Relaxed point defects in V3P2O8 (P21/c)

Each is one defect in a periodic cell, named by the atoms that it adds and removes. Nearby atoms may have rearranged, and its site needn't be the most stable one. Unless it was free, the lattice is the bulk crystal's, which may come from another functional.

One V vacancy (O64P16V23, net moment 1 μB), relaxed in r2SCAN+U:
103
Lattice="0 -9.646 0 -0.0809 0 -10.4019 11.9786 -9.646 -10.205" pbc="T T T"
V 10.419 -16.981 -18.325
V 10.407 -12.108 -18.304
O 9.266 -15.427 -17.257
O 9.256 -10.577 -17.202
O 11.668 -15.592 -17.096
O 11.69 -10.718 -17.078
O 10.536 -18.124 -16.492
O 10.542 -13.327 -16.502
P 10.424 -14.846 -16.434
P 10.432 -10 -16.414
O 7.368 -13.566 -15.939
O 7.397 -8.746 -15.919
V 5.921 -7.238 -15.495
O 10.468 -15.359 -14.983
O 10.491 -10.511 -14.956
P 7.427 -14.083 -14.491
P 7.452 -9.286 -14.479
O 7.311 -10.805 -14.427
O 7.317 -5.959 -14.421
O 6.184 -13.354 -13.815
O 6.215 -8.55 -13.799
O 8.613 -13.507 -13.71
O 8.655 -8.756 -13.682
V 4.386 -9.586 -13.185
V 4.389 -4.762 -13.174
V 10.419 -14.365 -13.073
V 10.459 -9.653 -13.014
V 7.489 -11.984 -12.616
V 7.492 -7.162 -12.627
O 3.235 -11.151 -12.141
O 3.255 -6.312 -12.143
O 9.246 -15.81 -12.009
O 9.309 -11.089 -12
O 5.662 -10.956 -11.999
O 11.693 -10.975 -12.032
O 5.681 -6.135 -11.998
O 11.686 -15.745 -11.931
O 10.446 -17.981 -11.498
O 4.547 -13.212 -11.384
O 4.558 -8.389 -11.396
P 10.429 -16.497 -11.288
O 10.623 -13.187 -11.322
P 4.422 -11.694 -11.323
P 4.43 -6.869 -11.33
P 10.517 -11.651 -11.187
O 1.367 -8.081 -10.849
O 1.369 -3.244 -10.796
O 7.419 -12.95 -10.72
O 7.429 -8.131 -10.723
V 5.949 -9.646 -10.303
V 5.949 -4.823 -10.303
O 4.468 -11.161 -9.884
O 4.479 -6.342 -9.887
O 10.529 -16.048 -9.811
O 10.531 -11.211 -9.758
P 1.381 -7.641 -9.42
P 7.468 -12.423 -9.277
P 7.476 -7.598 -9.284
O 1.275 -6.105 -9.284
P 1.469 -2.795 -9.319
O 7.339 -10.903 -9.211
O 7.35 -6.08 -9.223
O 1.451 -1.311 -9.109
O 0.211 -3.547 -8.676
O 6.216 -13.157 -8.609
O 0.204 -8.317 -8.575
O 6.235 -8.336 -8.608
O 2.589 -8.203 -8.607
O 2.652 -3.482 -8.598
O 8.642 -12.98 -8.464
O 8.663 -8.141 -8.466
V 4.406 -12.13 -7.98
V 4.408 -7.308 -7.99
V 1.439 -9.639 -7.593
V 1.479 -4.928 -7.534
V 7.508 -14.53 -7.433
V 7.511 -9.706 -7.422
O 3.242 -10.536 -6.924
O 3.285 -5.785 -6.897
O 5.683 -10.742 -6.808
O 5.714 -5.938 -6.792
O 4.58 -13.333 -6.186
O 4.587 -8.487 -6.18
P 4.445 -10.006 -6.128
P 4.471 -5.209 -6.116
O 1.407 -8.781 -5.651
O 1.429 -3.934 -5.624
V -0.042 -7.23 -5.193
V -0.039 -2.416 -5.209
V 5.976 -12.055 -5.112
O 4.501 -10.546 -4.688
O 4.53 -5.726 -4.668
P 1.465 -9.292 -4.193
P 1.474 -4.446 -4.173
O 1.355 -5.965 -4.105
O 1.362 -1.168 -4.115
O 0.208 -8.574 -3.529
O 0.23 -3.7 -3.511
O 2.641 -8.715 -3.405
O 2.632 -3.865 -3.35
V 1.491 -7.184 -2.303
V 1.479 -2.311 -2.282
V 0 -4.823 0
